Relaxed surfaces of Ir4Ge5 (P-4c2)

Miller indices refer to the conventional cell with roughly a = 5.6 Å, c = 18.4 Å. A slab's termination, or an adsorbate's site, needn't be the most stable one. Unless it was free, the lattice is the bulk crystal's, which may come from another functional.

A (214) slab (100 Ge and 80 Ir atoms), relaxed in r2SCAN+rVV10 with the first 66 atoms held:
180
Lattice="12.577 0 0 5.0308 20.9024 0 0 0 25.301" pbc="T T F"
Ir 8.804 7.632 10.719
Ir 11.319 18.084 10.719
Ge 6.735 20.481 10.744
Ir 5.031 4.843 10.815
Ir 12.577 10.069 10.815
Ir 7.546 15.294 10.815
Ir 15.092 20.52 10.815
Ir 1.258 2.054 10.912
Ge 4.863 7.889 10.852
Ir 3.773 12.505 10.912
Ge 16.318 16.507 10.913
Ge 10.873 20.559 10.887
Ge 9.934 3.807 11.039
Ge 8.311 12.344 10.953
Ge 11.813 12.384 11.026
Ge 13.793 18.462 11.074
Ge 15.011 10.459 11.527
Ge 12.705 4.099 11.57
Ge 3.533 2.438 11.945
Ge 6.321 17.074 11.945
Ge 6.529 2.6 12.239
Ge 5.112 10.889 12.309
Ir 11.319 2.008 12.373
Ir 2.515 4.555 12.409
Ge 10.364 6.883 12.419
Ir 13.835 12.459 12.373
Ir 5.031 15.006 12.409
Ge 9.393 14.994 12.379
Ge 13.246 15.025 12.435
Ge 16.392 19.198 12.414
Ir 6.289 6.948 12.529
Ir 8.804 17.399 12.529
Ge 2.213 7.006 12.643
Ge 7.714 8.869 12.635
Ir 10.062 9.495 12.565
Ir 12.577 19.946 12.565
Ge 9.25 0.789 12.949
Ir 3.773 8.843 12.923
Ir 6.289 19.294 12.923
Ir 5.031 0.829 13.02
Ir 12.577 6.054 13.02
Ir 7.546 11.28 13.02
Ir 15.092 16.505 13.02
Ge 0.811 0.868 13.092
Ir 8.804 3.265 13.117
Ge 12.409 9.1 13.057
Ir 11.319 13.716 13.117
Ge 11.287 17.717 13.117
Ge 4.903 5.018 13.244
Ge 3.28 13.555 13.158
Ge 6.782 13.595 13.231
Ge 8.762 19.673 13.278
Ge 9.98 11.67 13.731
Ge 7.674 5.309 13.774
Ge 11.079 3.648 14.15
Ge 13.867 18.285 14.15
Ge 1.498 3.81 14.444
Ge 12.659 12.1 14.514
Ir 6.289 3.219 14.577
Ir 10.062 5.766 14.613
Ge 5.333 8.094 14.624
Ir 8.804 13.67 14.577
Ge 4.362 16.205 14.583
Ge 8.215 16.236 14.64
Ir 12.577 16.217 14.613
Ge 11.361 20.409 14.618
Ge 10.352 1.23 7.383
Ge 4.106 14.21 7.633
Ge 1.262 0.162 7.657
Ge 5.397 6.307 7.806
Ge 14.306 15.282 7.905
Ge 3.076 7.491 7.968
Ge 10.865 12.246 8.013
Ge 7.096 12.758 7.953
Ir 12.541 2.052 8.082
Ge 9.654 20.167 8.14
Ir 13.924 20.364 8.08
Ir 3.659 4.712 8.219
Ge 8.448 4.844 8.189
Ir 11.258 9.772 8.217
Ir 15.008 12.623 8.183
Ir 6.251 14.981 8.206
Ge 12.323 4.479 8.335
Ir 7.563 7.023 8.289
Ir 10.011 17.612 8.268
Ir 16.356 16.57 8.547
Ge 6.144 17.366 8.545
Ge 12.028 19.022 8.482
Ge 13.265 11.048 8.622
Ge 8.733 15.445 8.63
Ge 2.344 2.689 8.728
Ir 10.159 3.347 8.666
Ir 13.677 6.369 8.684
Ge 10.217 7.489 8.661
Ir 5.099 8.737 8.677
Ge 15.62 18.873 8.659
Ir 7.474 19.328 8.691
Ir 6.352 0.826 8.83
Ge 4.042 10.946 8.83
Ir 8.772 11.317 8.762
Ir 12.481 13.898 8.766
Ge 5.118 2.942 9.223
Ge 7.449 9.288 9.213
Ge 8.671 1.294 9.585
Ge 11.329 15.892 9.573
Ir 3.698 0.893 9.997
Ir 6.195 11.288 10.034
Ge 11.793 1.026 10.072
Ir 7.533 3.348 10.143
Ge 2.788 5.659 10.236
Ge 10.038 9.826 10.228
Ge 5.735 13.771 10.249
Ir 10.018 13.837 10.156
Ge 8.699 17.841 10.21
Ir 11.261 5.764 10.272
Ge 14.389 13.736 10.273
Ir 13.835 16.13 10.314
Ir 4.96 18.756 10.274
Ir 2.51 8.262 10.361
Ge 7.245 5.784 10.477
Ge 12.741 7.639 10.535
Ir 13.815 8.156 14.713
Ir 16.329 18.596 14.721
Ir 2.484 0.214 14.772
Ge 9.701 8.196 14.826
Ir 5.037 10.677 14.766
Ge 2.695 10.07 14.882
Ge 4.164 2.028 15.086
Ir 11.278 10.043 15.121
Ir 13.849 20.568 15.118
Ir 12.615 1.991 15.244
Ge 8.413 2.142 15.243
Ir 15.088 12.504 15.24
Ge 7.433 10.536 15.312
Ge 6.328 18.811 15.251
Ir 3.796 4.479 15.408
Ge 12.478 6.261 15.449
Ir 7.549 7.1 15.389
Ir 6.338 14.891 15.383
Ge 10.692 14.997 15.359
Ir 10.171 17.613 15.359
Ge 14.28 14.782 15.481
Ge 16.346 20.8 15.715
Ge 4.925 12.911 16.013
Ge 2.579 6.515 16.304
Ge 6.079 4.882 16.435
Ge 8.855 19.438 16.454
Ir 1.214 4.519 16.735
Ir 4.948 7.052 16.727
Ir 8.841 9.378 16.735
Ir 3.798 14.998 16.668
Ir 10.158 1.644 16.834
Ge 8.844 5.247 16.762
Ge 7.698 13.326 16.812
Ir 7.608 17.367 16.756
Ge 12.142 17.79 16.842
Ge 1.223 0.385 16.878
Ge 12.783 9.381 16.861
Ir 12.47 12.037 16.93
Ir 11.238 20.048 16.916
Ge 15.629 17.685 16.97
Ir 2.555 8.821 17.144
Ge 10.145 11.313 17.1
Ir 3.779 0.841 17.215
Ir 11.12 5.616 17.246
Ge 4.804 9.507 17.179
Ir 6.328 11.365 17.229
Ir 5.036 19.094 17.21
Ir 7.608 3.164 17.281
Ge 11.734 3.359 17.32
Ir 10.137 13.74 17.314
Ge 2.898 3.03 17.408
Ge 14.667 11.218 17.412
Ir 13.821 16.209 17.352
Ge 5.469 16.57 17.448
Ge 8.215 0.441 17.53
Ge 7.064 8.045 17.652
Ge 9.167 15.868 17.695
Ge 5.912 1.571 17.828
Ge 12.456 14.307 17.777

A (111) slab (60 Ge and 48 Ir atoms), relaxed in r2SCAN+rVV10 with the first 42 atoms held:
108
Lattice="7.9544 0 0 3.9772 18.7481 0 0 0 26.7897" pbc="T T F"
Ir 7.954 2.789 11.14
Ge 1.474 4.74 11.242
Ge 7.64 10.169 11.234
Ir 5.966 13.477 11.426
Ir 3.977 4.83 11.583
Ge 2.14 8.38 11.762
Ge 6.48 4.606 11.856
Ir 9.943 15.642 11.896
Ir 7.954 7.265 12.112
Ge 8.269 13.938 12.052
Ge 8.533 17.663 12.18
Ir 5.966 17.635 12.328
Ge 3.977 2.489 12.52
Ge 11.353 17.599 12.475
Ir 3.977 9.699 12.64
Ir 5.966 1.052 12.798
Ge 5.815 8.135 12.893
Ge 2.566 11.741 13.084
Ge 5.389 11.741 13.084
Ir 7.954 11.741 13.084
Ge 5.815 15.347 13.274
Ir 1.989 3.682 13.369
Ir 3.977 13.782 13.527
Ge 7.954 2.244 13.647
Ge 3.399 5.882 13.692
Ir 5.966 5.847 13.839
Ge 8.533 5.818 13.987
Ge 8.269 9.544 14.115
Ir 7.954 16.217 14.055
Ge 2.503 0.127 14.311
Ir 1.989 7.839 14.272
Ge 10.094 15.102 14.405
Ir 3.977 18.652 14.584
Ir 5.966 10.004 14.742
Ge 7.64 13.312 14.933
Ge 9.429 18.742 14.925
Ir 3.977 1.945 15.027
Ge 5.451 3.896 15.129
Ge 3.663 9.326 15.121
Ir 9.943 12.634 15.312
Ir 7.954 3.986 15.47
Ge 6.117 7.536 15.649
Ge 7.813 15.496 7.267
Ir 9.881 14.41 7.801
Ge 5.982 9.468 7.935
Ge 4.266 14.831 8.066
Ir 5.908 16.611 8.125
Ge 7.403 18.573 8.433
Ge 4.422 18.618 8.487
Ge 8.027 3.331 8.583
Ir 3.96 8.392 8.567
Ge 9.589 8.85 8.726
Ir 9.885 18.42 8.659
Ir 7.879 10.535 8.836
Ir 1.929 1.814 8.953
Ge 9.397 12.418 9.03
Ge 6.387 12.494 9.178
Ir 3.919 12.694 9.255
Ir 6.068 4.441 9.51
Ge 9.664 16.2 9.464
Ge 3.924 3.168 9.555
Ir 7.855 14.467 9.63
Ge 7.454 6.585 9.792
Ge 4.585 6.5 9.894
Ir 2.039 6.783 9.996
Ge 4.254 10.32 10.144
Ge 6.205 1.41 10.247
Ir 3.964 16.855 10.196
Ir 6.042 8.571 10.399
Ge 6.179 15.966 10.479
Ir 3.928 0.749 10.742
Ir 9.952 10.833 10.86
Ge 3.727 14.273 11.005
Ge 1.515 0.922 11.136
Ge 2.573 3.849 15.722
Ir 5.931 14.784 15.779
Ge 4.316 12.975 15.928
Ge 4.481 16.756 15.949
Ir 3.989 6.266 16.018
Ir 9.914 16.767 16.238
Ge 7.942 1.645 16.441
Ge 7.362 16.717 16.355
Ir 7.893 8.94 16.533
Ir 1.955 0.194 16.672
Ge 1.846 7.236 16.777
Ir 3.943 10.768 16.937
Ge 6.452 10.962 16.989
Ge 9.33 11.004 17.054
Ir 6.094 2.979 17.293
Ir 7.852 12.992 17.341
Ge 9.864 14.427 17.338
Ge 4.019 1.382 17.442
Ir 2.013 4.877 17.743
Ge 7.504 5.031 17.689
Ir 4.012 15.605 17.98
Ir 6.062 7.03 18.056
Ge 4.495 5.217 18.209
Ge 4.421 8.758 18.276
Ir 2.077 9.104 18.344
Ge 5.96 14.173 18.274
Ir 8.022 17.895 18.29
Ge 10.484 17.748 18.453
Ge 5.396 17.624 18.679
Ir 7.988 0.977 18.794
Ge 1.586 2.811 18.977
Ge 8.001 8.014 18.956
Ir 3.963 3.089 19.114
Ge 6.01 1.964 19.653

A (112) slab (60 Ge and 48 Ir atoms), relaxed in r2SCAN+rVV10:
108
Lattice="7.9544 0 0 0 19.9737 0 0 0 25.2646" pbc="T T F"
Ge 2.176 18.77 7.266
Ir 0.097 0.156 7.413
Ge 7.833 17.521 7.462
Ge 4.47 4.507 7.644
Ir 5.88 6.518 7.804
Ge 6.59 2.185 7.873
Ir 2.001 16.365 7.922
Ge 1.492 10.471 8.097
Ge 1.472 2.272 8.179
Ir 3.915 2.27 8.244
Ge 4.376 16.518 8.255
Ir 7.863 12.248 8.412
Ge 7.444 8.257 8.473
Ge 4.451 8.346 8.569
Ir 2.032 8.201 8.677
Ir 5.974 18.2 8.748
Ge 1.38 14.137 8.865
Ir 7.877 4.022 9.024
Ge 1.492 5.822 9.048
Ge 6.362 14.087 9.037
Ir 3.859 14.314 9.114
Ge 4.544 0.115 9.279
Ir 2.048 0.122 9.426
Ir 5.964 10.103 9.366
Ge 4.415 11.915 9.521
Ir 3.867 6.043 9.629
Ir 7.867 16.029 9.742
Ge 7.393 19.969 9.683
Ge 6.343 5.624 9.981
Ge 1.747 17.717 10.001
Ir 2.09 12.105 10.179
Ir 5.951 2.096 10.284
Ge 3.953 3.595 10.275
Ge 7.768 11.225 10.613
Ge 2.223 9.56 10.65
Ir 7.923 8.603 10.867
Ir 3.951 18.312 10.924
Ge 6.147 17.217 10.992
Ge 3.752 15.576 11.136
Ge 7.95 3.139 11.282
Ir 1.953 4.68 11.282
Ir 6.004 14.662 11.44
Ge 2.424 1.039 11.602
Ge 5.717 9.079 11.627
Ir 3.996 10.742 11.799
Ir 7.937 0.706 11.906
Ge 0.435 14.913 11.876
Ge 3.387 6.683 11.964
Ir 5.95 6.688 12.134
Ge 5.408 0.69 12.175
Ge 0.543 6.614 12.172
Ir 1.979 16.709 12.334
Ir 3.956 2.618 12.632
Ir 0.08 12.604 12.632
Ge 2.58 12.604 12.632
Ge 5.449 12.604 12.632
Ir 1.979 8.5 12.931
Ge 5.408 4.545 13.09
Ir 5.95 18.52 13.13
Ge 0.543 18.594 13.092
Ge 3.387 18.526 13.301
Ir 7.937 4.529 13.359
Ge 0.435 10.296 13.389
Ir 3.996 14.467 13.466
Ge 5.717 16.129 13.637
Ge 2.424 4.196 13.663
Ir 6.004 10.547 13.825
Ir 1.953 0.555 13.983
Ge 7.95 2.096 13.983
Ge 3.752 9.633 14.129
Ir 3.951 6.896 14.341
Ge 6.147 7.991 14.273
Ir 7.923 16.606 14.398
Ge 2.223 15.649 14.614
Ge 7.768 13.984 14.652
Ge 3.953 1.64 14.989
Ir 5.951 3.14 14.981
Ir 2.09 13.104 15.086
Ge 1.747 7.492 15.264
Ge 6.343 19.585 15.283
Ir 7.867 9.18 15.523
Ge 7.393 5.24 15.582
Ir 3.867 19.166 15.636
Ge 4.415 13.293 15.744
Ir 2.048 5.113 15.838
Ir 5.964 15.106 15.899
Ge 4.544 5.12 15.986
Ir 7.877 1.213 16.241
Ir 3.859 10.895 16.151
Ge 6.362 11.122 16.227
Ge 1.492 19.387 16.217
Ge 1.38 11.072 16.4
Ir 5.974 7.009 16.517
Ir 2.032 17.008 16.587
Ge 4.451 16.863 16.696
Ge 7.444 16.952 16.792
Ir 7.863 12.96 16.853
Ir 3.915 2.965 17.02
Ge 4.376 8.69 17.009
Ge 1.472 2.963 17.086
Ge 1.492 14.738 17.168
Ir 2.001 8.844 17.342
Ge 6.59 3.05 17.392
Ir 5.88 18.691 17.461
Ge 4.47 0.728 17.621
Ge 7.833 7.687 17.803
Ir 0.097 5.079 17.851
Ge 2.176 6.439 17.999

A (105) slab (80 Ge and 64 Ir atoms), relaxed in r2SCAN+rVV10 with the first 70 atoms held:
144
Lattice="5.6246 0 0 0 33.5646 0 0 0 28.7239" pbc="T T F"
Ir 2.812 30.136 11.436
Ge 1.265 5.761 11.588
Ir 0 23.549 11.628
Ge 1.922 32.373 11.739
Ge 1.104 2.453 11.79
Ge 1.814 9.021 11.765
Ir 0 0.288 11.988
Ge 0.82 12.206 11.991
Ge 1.922 15.084 12.07
Ge 0.82 28.751 12.146
Ge 1.265 21.561 12.227
Ge 1.814 25.119 12.211
Ir 2.812 27.374 12.348
Ge 1.104 18.37 12.353
Ir 2.812 4.004 12.54
Ir 0 30.939 12.669
Ir 2.812 0.844 12.842
Ir 0 7.501 12.756
Ir 2.812 10.997 12.971
Ge 4.36 20.187 13.123
Ir 0 4.41 13.163
Ge 3.702 13.234 13.275
Ge 4.521 16.879 13.325
Ge 3.81 23.447 13.3
Ir 0 14.714 13.523
Ge 4.804 26.632 13.526
Ge 3.702 29.51 13.605
Ge 3.81 5.981 13.746
Ge 4.804 9.613 13.681
Ge 4.36 2.423 13.763
Ir 2.812 8.235 13.883
Ge 4.521 32.796 13.888
Ir 2.812 18.43 14.075
Ir 0 11.801 14.204
Ir 0 21.927 14.291
Ir 2.812 15.27 14.377
Ir 2.812 25.423 14.506
Ge 1.265 1.048 14.658
Ir 0 18.836 14.699
Ge 1.814 4.308 14.836
Ge 1.922 27.66 14.81
Ge 1.104 31.305 14.86
Ge 0.82 7.493 15.062
Ge 1.922 10.371 15.14
Ir 0 29.14 15.058
Ge 0.82 24.039 15.216
Ge 1.265 16.849 15.298
Ge 1.814 20.407 15.281
Ge 1.104 13.658 15.423
Ir 2.812 22.661 15.418
Ir 2.812 32.856 15.611
Ir 0 26.227 15.739
Ir 0 2.788 15.826
Ir 2.812 29.696 15.913
Ir 2.812 6.285 16.041
Ge 4.36 15.474 16.193
Ir 0 33.262 16.234
Ge 3.702 8.522 16.345
Ge 4.521 12.166 16.395
Ge 3.81 18.734 16.371
Ir 0 10.001 16.593
Ge 4.804 21.919 16.597
Ge 3.702 24.797 16.675
Ge 3.81 1.268 16.816
Ge 4.804 4.9 16.751
Ge 4.36 31.275 16.833
Ir 2.812 3.522 16.953
Ge 4.521 28.083 16.959
Ir 2.812 13.717 17.146
Ir 0 7.088 17.274
Ge 3.93 33.06 7.309
Ge 4.426 3.424 7.717
Ir 0.017 31.626 8.317
Ir 2.968 1.481 8.412
Ge 0.935 0.167 8.622
Ge 1.662 10.693 8.719
Ge 1.098 7.285 8.802
Ge 1.586 13.996 8.832
Ge 1.931 3.604 8.947
Ir 0.003 5.119 9.075
Ge 1.205 17.738 9.238
Ge 1.575 30.03 9.193
Ir 2.76 32.163 9.322
Ir 0.011 2.18 9.584
Ir 2.892 8.731 9.618
Ir 2.784 5.688 9.748
Ir 0.086 12.226 9.77
Ir 0.089 9.284 10.023
Ir 2.71 15.822 9.97
Ge 4.132 24.962 10.181
Ge 4.758 14.388 10.421
Ge 4.632 21.626 10.406
Ge 4.087 28.266 10.433
Ge 3.72 0.759 10.534
Ge 4.553 7.147 10.494
Ge 3.71 17.958 10.452
Ir 0.003 19.443 10.537
Ge 4.818 31.723 10.524
Ge 3.862 10.766 10.627
Ge 4.474 3.983 10.835
Ir 2.821 12.989 10.794
Ir 5.624 16.514 11.121
Ir 2.813 23.107 11.144
Ir 2.853 20.042 11.296
Ir 5.603 26.557 11.332
Ir 0.05 17.176 17.304
Ir 2.815 10.592 17.473
Ir 0.088 14.145 17.61
Ir 2.822 20.712 17.585
Ge 1.144 26.554 17.941
Ge 1.742 33.193 17.868
Ge 1.878 22.893 17.982
Ge 0.821 2.849 18.137
Ge 0.864 19.318 18.079
Ge 1.701 30.09 18.142
Ge 1.967 5.665 18.212
Ge 1.932 15.712 18.198
Ir 5.574 24.368 18.205
Ge 1 12.006 18.28
Ge 1.258 8.85 18.446
Ir 2.774 17.918 18.367
Ir 5.535 21.466 18.75
Ir 2.899 27.979 18.752
Ir 2.784 24.965 18.864
Ir 5.563 31.578 18.885
Ir 2.776 1.51 19.119
Ir 0.055 28.532 19.115
Ge 4.575 10.648 19.178
Ge 3.687 3.689 19.524
Ir 0.041 5.02 19.535
Ge 4.615 7.225 19.538
Ge 4.108 19.567 19.485
Ge 4.63 26.374 19.577
Ge 4.69 0.105 19.677
Ir 2.783 32.168 19.74
Ge 3.871 30.015 19.824
Ge 4.172 23.131 19.89
Ir 2.958 8.861 20.136
Ir 0.078 2.24 20.28
Ir 2.821 5.817 20.438
Ir 0.083 9.031 20.564
Ge 1.485 0.254 20.956
Ge 1.414 3.982 21.348
Ge 1.598 7.526 21.638

A (213) slab (100 Ge and 80 Ir atoms), relaxed in r2SCAN+rVV10 with the first 67 atoms held:
180
Lattice="12.577 0 0 -2.5154 19.8146 0 0 0 25.8327" pbc="T T F"
Ge 3.28 12.229 10.846
Ir -1.258 12.394 10.823
Ge 6.782 12.261 10.923
Ge 1.498 2.402 11.04
Ir 2.515 15.176 11.037
Ir 0 18.646 10.968
Ir 6.289 1.799 11.106
Ge 9.98 10.292 11.206
Ge -1.29 16.37 11.268
Ir 6.289 17.959 11.251
Ir 10.062 4.326 11.425
Ge 4.22 0.524 11.543
Ir 0 0.555 11.619
Ge 8.762 18.295 11.646
Ge 8.358 0.586 11.694
Ge 5.333 6.638 11.695
Ir 1.258 6.691 11.812
Ge 9.759 6.736 11.931
Ir 3.773 2.965 11.986
Ge 0.081 10.632 12.031
Ge 2.684 8.588 12.131
Ir 5.031 9.218 12.131
Ir 7.546 5.748 12.2
Ge -0.128 4.693 12.307
Ir 8.804 12.185 12.269
Ir 11.319 8.53 12.414
Ge 1.29 16.819 12.358
Ge 7.378 8.771 12.575
Ir 0 14.712 12.588
Ge 4.362 14.704 12.557
Ge 8.215 14.728 12.616
Ir 2.515 10.941 12.781
Ge 2.643 4.924 12.867
Ir 3.773 17.077 12.975
Ge 6.048 3.231 13.055
Ir 6.289 13.352 13.149
Ge -1.216 18.878 13.06
Ge 1.751 13.219 13.248
Ge 10.826 13.187 13.172
Ir 7.546 19.604 13.294
Ir 1.258 2.757 13.432
Ge 9.044 3.36 13.365
Ir 10.062 16.134 13.363
Ge 4.949 11.25 13.532
Ge 6.256 17.328 13.594
Ir 1.258 18.917 13.577
Ir 5.031 5.284 13.751
Ir 7.546 1.513 13.944
Ge 11.766 1.482 13.869
Ge 3.327 1.544 14.02
Ge 0.303 7.596 14.021
Ge 3.732 19.253 13.972
Ir 8.804 7.649 14.138
Ir 11.319 3.923 14.312
Ge 4.728 7.694 14.257
Ge 7.628 11.59 14.357
Ir 2.515 6.706 14.526
Ge 10.23 9.546 14.457
Ir 0 10.176 14.457
Ge 7.419 5.651 14.633
Ir 3.773 13.143 14.595
Ir 6.289 9.488 14.74
Ge 8.836 17.777 14.684
Ge 2.347 9.729 14.901
Ge -0.669 15.662 14.883
Ge 3.184 15.686 14.942
Ir 7.546 15.67 14.914
Ge 0.377 6.591 6.832
Ir 11.193 5.019 7.258
Ge 10.636 7.606 7.394
Ir 1.308 1.168 7.696
Ge 10.138 2.859 7.718
Ge 0.329 3.313 7.738
Ir 2.424 7.169 7.731
Ir 5.111 3.37 7.763
Ge 7.446 4.162 7.799
Ge 4.383 5.822 7.818
Ir 6.294 10.105 7.94
Ge -0.99 14.62 7.867
Ir 8.69 6.245 7.958
Ge 5.78 12.575 7.962
Ge 2.058 13.006 7.956
Ge 3.655 1.369 8.13
Ir 10.029 12.856 8.133
Ir 0.046 8.918 8.157
Ge 9.204 15.708 8.154
Ge 8.294 11.268 8.449
Ir 1.215 15.204 8.426
Ge -0.943 11.119 8.54
Ir 3.742 11.429 8.543
Ge 6.493 1.43 8.637
Ir 11.259 0.934 8.763
Ge 2.414 9.34 8.788
Ir 7.497 14.047 8.812
Ir 5.115 17.616 8.752
Ge 3.675 15.619 8.925
Ge 7.435 8.03 8.985
Ir -1.275 16.883 8.954
Ge 1.13 17.564 8.994
Ir 2.471 3.38 9.061
Ge 6.746 19.435 9.158
Ge -1.834 19.318 9.299
Ir 6.231 5.849 9.4
Ir 2.472 19.491 9.385
Ge 10.451 5.691 9.463
Ir 8.715 2.09 9.565
Ge 2.103 5.725 9.66
Ge 4.968 9.707 9.82
Ir 1.173 11.291 9.81
Ir -0.047 4.409 9.927
Ir 9.952 8.136 9.875
Ge 6.339 15.873 9.933
Ge 4.828 3.852 10.045
Ir 3.769 7.585 10.129
Ir 4.997 13.787 10.202
Ge -0.181 7.924 10.263
Ge 0.696 13.744 10.307
Ge 9.377 13.717 10.326
Ir 7.596 9.991 10.482
Ge 7.596 4.004 10.57
Ge 11.072 2.26 10.706
Ir 8.806 16.075 10.654
Ge 3.812 17.99 10.72
Ir 10.06 11.881 15.138
Ge 10.203 5.908 15.173
Ir -1.292 18.024 15.304
Ge 8.931 0.172 15.421
Ge 5.683 14.346 15.495
Ir 5.006 0.679 15.634
Ge 0.884 3.968 15.615
Ge 9.274 14.146 15.58
Ir 1.312 14.257 15.554
Ir 8.782 3.797 15.744
Ge 4.057 4.229 15.701
Ir 5.152 16.909 15.843
Ge 1.298 18.149 15.827
Ir 11.373 0.144 15.905
Ge -0.119 12.199 15.983
Ge 6.676 2.457 16.121
Ir 0.026 6.221 16.075
Ir 2.606 2.349 16.326
Ge 10.84 2.544 16.263
Ge 7.776 8.514 16.374
Ge 1.268 0.247 16.636
Ir 3.718 8.56 16.564
Ge -0.25 8.664 16.636
Ir 6.307 4.817 16.714
Ge 5.138 10.493 16.735
Ge 2.687 12.49 16.747
Ir 7.511 11.151 16.76
Ir -1.226 14.218 16.819
Ir 10.136 7.687 16.853
Ge 2.317 6.428 16.956
Ir 1.329 10.469 16.957
Ge 3.878 18.671 17.065
Ge 9.71 10.21 17.157
Ir 2.61 16.578 17.179
Ir 5.143 12.855 17.27
Ge 7.148 16.97 17.293
Ge -1.949 16.819 17.425
Ir 8.805 15.311 17.625
Ir 6.265 19.229 17.612
Ir 0.143 2.076 17.737
Ge 5.085 6.869 17.75
Ge 0.481 15.67 17.748
Ge 3.798 0.594 17.785
Ge 7.475 13.336 17.798
Ir 0.034 18.21 17.823
Ge 8.519 5.031 17.903
Ge 11.197 5.553 17.932
Ge 4.244 14.993 17.859
Ir 3.784 4.786 18.042
Ir 6.345 1.063 18.111
Ir 7.4 7.086 18.149
Ge 10.817 0.693 18.397
Ir 10.174 3.342 18.436
Ge 1.855 3.519 18.54
Ge 5.464 3.209 18.59
Ge 2.56 9.251 18.583
Ge 8.484 1.689 18.839

A (114) slab (80 Ge and 64 Ir atoms), relaxed in r2SCAN+rVV10:
144
Lattice="7.9544 0 0 0 24.2645 0 0 0 26.596" pbc="T T F"
Ir 0.087 9.459 7.411
Ir 3.994 15.751 7.612
Ge 5.961 17.159 7.609
Ge 3.683 18.518 7.578
Ge 1.675 11.134 7.669
Ge 1.669 15.998 7.742
Ge 4.58 13.407 8.042
Ge 7.785 13.926 8.039
Ir 2.149 13.498 8.098
Ge 3.924 8.648 8.242
Ir 2.057 1.146 8.322
Ir 5.966 19.584 8.271
Ir 6.039 7.517 8.362
Ge 0.345 2.782 8.509
Ge 6.14 10.165 8.484
Ge 0.523 7.436 8.577
Ir 3.922 11.16 8.595
Ge 2.423 4.981 8.811
Ge 5.462 5.222 8.944
Ir 7.902 5.158 8.901
Ir 0.005 17.24 8.928
Ge 5.912 0.546 9.102
Ir 3.942 23.523 9.081
Ge 3.542 2.677 9.284
Ir 6.061 14.92 9.325
Ge 7.463 21.313 9.364
Ir 6.023 2.973 9.505
Ge 4.586 21.235 9.491
Ir 1.967 9.105 9.572
Ge 1.478 18.921 9.833
Ir 2.065 21.263 9.764
Ge 1.656 23.623 9.84
Ge 4.167 16.474 9.929
Ir 3.857 6.691 10.036
Ir 3.98 18.887 10.141
Ir 0.001 1.003 10.392
Ir 0.002 13.114 10.449
Ge 2.263 14.048 10.414
Ge 6.584 18.686 10.377
Ge 5.792 8.23 10.699
Ge 0.611 10.799 10.744
Ge 7.841 15.694 10.827
Ir 5.913 10.723 10.914
Ge 5.556 13.11 10.94
Ir 6.076 22.767 10.898
Ge 3.398 10.702 10.951
Ir 2.033 16.869 11.137
Ge 7.629 5.646 11.215
Ir 1.975 4.887 11.27
Ge 4.226 0.065 11.446
Ge 2.061 7.496 11.487
Ir 7.924 20.578 11.694
Ge 1.397 2.538 11.837
Ge 6.52 2.495 11.839
Ir 3.981 2.556 11.767
Ge 4.324 4.984 11.839
Ir 7.901 8.75 11.895
Ir 4.043 14.752 11.871
Ge 2.029 21.897 12.084
Ir 2.058 12.386 12.331
Ir 1.968 0.199 12.369
Ge 7.554 23.855 12.434
Ge 3.432 18.894 12.463
Ir 5.942 6.576 12.634
Ir 5.948 18.71 12.714
Ge 0.571 18.522 12.811
Ge 5.824 21.19 12.816
Ge 0.037 13.733 12.897
Ge 5.449 16.386 13.019
Ir 7.934 4.099 13.181
Ge 6.578 10.641 13.223
Ir 0.03 16.222 13.232
Ir 4.007 10.54 13.364
Ge 2.601 16.121 13.373
Ir 3.957 22.664 13.415
Ge 1.471 10.376 13.577
Ge 4.014 13.029 13.699
Ge 1.846 5.572 13.78
Ge 4.548 8.24 13.785
Ir 1.971 8.052 13.881
Ir 1.965 20.186 13.962
Ge 7.409 7.869 14.133
Ir 5.946 2.299 14.227
Ge 3.577 2.907 14.162
Ir 6.035 14.376 14.265
Ge 6.007 4.866 14.512
Ir 0.066 12.01 14.725
Ir 3.924 18.012 14.701
Ge 2.543 0.003 14.757
Ge 0.347 21.779 14.757
Ir 0.004 24.206 14.829
Ge 5.374 24.224 14.759
Ir 3.946 6.184 14.902
Ge 6.038 19.266 15.109
Ge 0.248 2.433 15.15
Ir 5.952 21.875 15.326
Ge 3.652 21.116 15.381
Ir 6.01 9.893 15.459
Ge 7.375 16.06 15.645
Ir 2.098 3.995 15.698
Ge 1.578 13.652 15.656
Ir 1.936 16.039 15.682
Ge 3.863 11.068 15.769
Ge 4.588 15.963 15.852
Ge 1.814 18.532 15.897
Ir 3.979 13.648 16.147
Ir 3.979 1.494 16.204
Ge 2.606 8.076 16.219
Ge 6.24 12.714 16.182
Ir 0.002 7.875 16.455
Ir 7.834 20.071 16.56
Ge 0.189 10.288 16.667
Ge 5.634 3.139 16.756
Ir 6.043 5.499 16.832
Ge 5.456 7.841 16.763
Ir 5.945 17.657 17.024
Ge 0.609 5.527 17.105
Ir 2.046 23.79 17.091
Ge 3.486 5.449 17.232
Ir 2.083 11.842 17.271
Ge 7.519 24.085 17.312
Ge 1.935 1.951 17.494
Ir 7.919 3.239 17.515
Ir 3.982 9.522 17.668
Ge 1.485 21.54 17.652
Ir 3.925 21.604 17.695
Ge 6.401 21.781 17.785
Ir 7.899 15.602 18.001
Ge 4.5 19.326 18.019
Ge 2.162 16.597 18.112
Ge 4.323 23.98 18.087
Ir 2.062 19.245 18.234
Ir 6.034 1.351 18.274
Ir 1.989 7.178 18.325
Ge 7.901 18.114 18.354
Ir 6.127 13.264 18.498
Ge 3.808 12.836 18.557
Ge 0.603 13.355 18.554
Ge 5.646 10.764 18.854
Ge 5.652 15.628 18.927
Ge 7.66 8.244 19.018
Ge 1.984 9.603 18.987
Ir 0.017 11.011 18.984
Ir 4.064 17.303 19.185
